Computed properties of Ir4In4AlB (C2/m)

This crystal was modelled from Ir2In2B (Immm; itself a constructed crystal) by replacing 50% of the B by Al in an ordered pattern.

We optimised the atoms and lattice with plane-wave r2SCAN in our DFT code, keeping the symmetry. For comparison we relaxed it with the hybrid HSE06 (our DFT code), PBEsol (our DFT code) and the hybrid HSE12s+SOC (our DFT code).

Computing times, on virtual CPUs of a shared AMD EPYC server
Method | k-points | One run
r2SCAN (our DFT code) | 6×6×5 | 90 s on 1 CPU
r2SCAN (VASP) | 6×6×5 | not given
PBEsol (our DFT code) | 6×6×5 | 54 s on 1 CPU
SCAN (VASP) | 6×6×5 | not given
HSE06 (our DFT code) | 6×6×5 | 97 s on 6 CPUs
HSE12s+SOC (our DFT code) | 6×6×5 | 5.3 min on 16 CPUs
One run is the wall time to compute the 10-atom cell from scratch, at fixed geometry with those k-points, plus any analysis of its bands, orbitals and charges, which differs between methods.

HSE06 tends to make a metal's bands too wide and its moments too large, so a GGA is often nearer to measurement. HSE12s+SOC tends to make a metal's bands too wide and its moments too large, so a GGA is often nearer to measurement. HSE12s is a refit of the screened hybrid HSE06, with more exact exchange of half the range. The density of states is a broadened average over interpolated bands, and can be 20% or more from the value at the Fermi level itself.

Property | Method and value
Formation energy (eV/atom) | r2SCAN gives −0.398, HSE06 gives −0.456, PBEsol gives −0.310
Volume per atom (Å³) | r2SCAN gives 16.81, HSE06 gives 16.68, PBEsol gives 16.57, HSE12s+SOC gives 16.58
Bulk modulus (GPa) | HSE06 gives 162, PBEsol gives 165
Density of states within 0.4 eV of E_F (states/eV per atom) | r2SCAN gives 0.33, HSE06 gives 0.27, PBEsol gives 0.34, HSE12s+SOC gives 0.28
Shear modulus (GPa) | HSE06 gives 69, PBEsol gives 68
Debye temperature from elasticity (K) | HSE06 gives 305, PBEsol gives 302

It has no band gap in r2SCAN. It has none in HSE06 or HSE12s+SOC either.

At 0 K, r2SCAN finds no imaginary vibration at the zone centre.

Monoclinic, C2/m (No. 12), with a = 6.669 Å, b = 8.273 Å, c = 6.676 Å, β = 114.1°
Al 2d (0, 1/2, 1/2)
B 2a (0, 0, 0)
In 8j (0.226, 0.300, 0.255)
Ir 4i (0.091, 0, 0.341), 4i (0.340, 0, 0.096)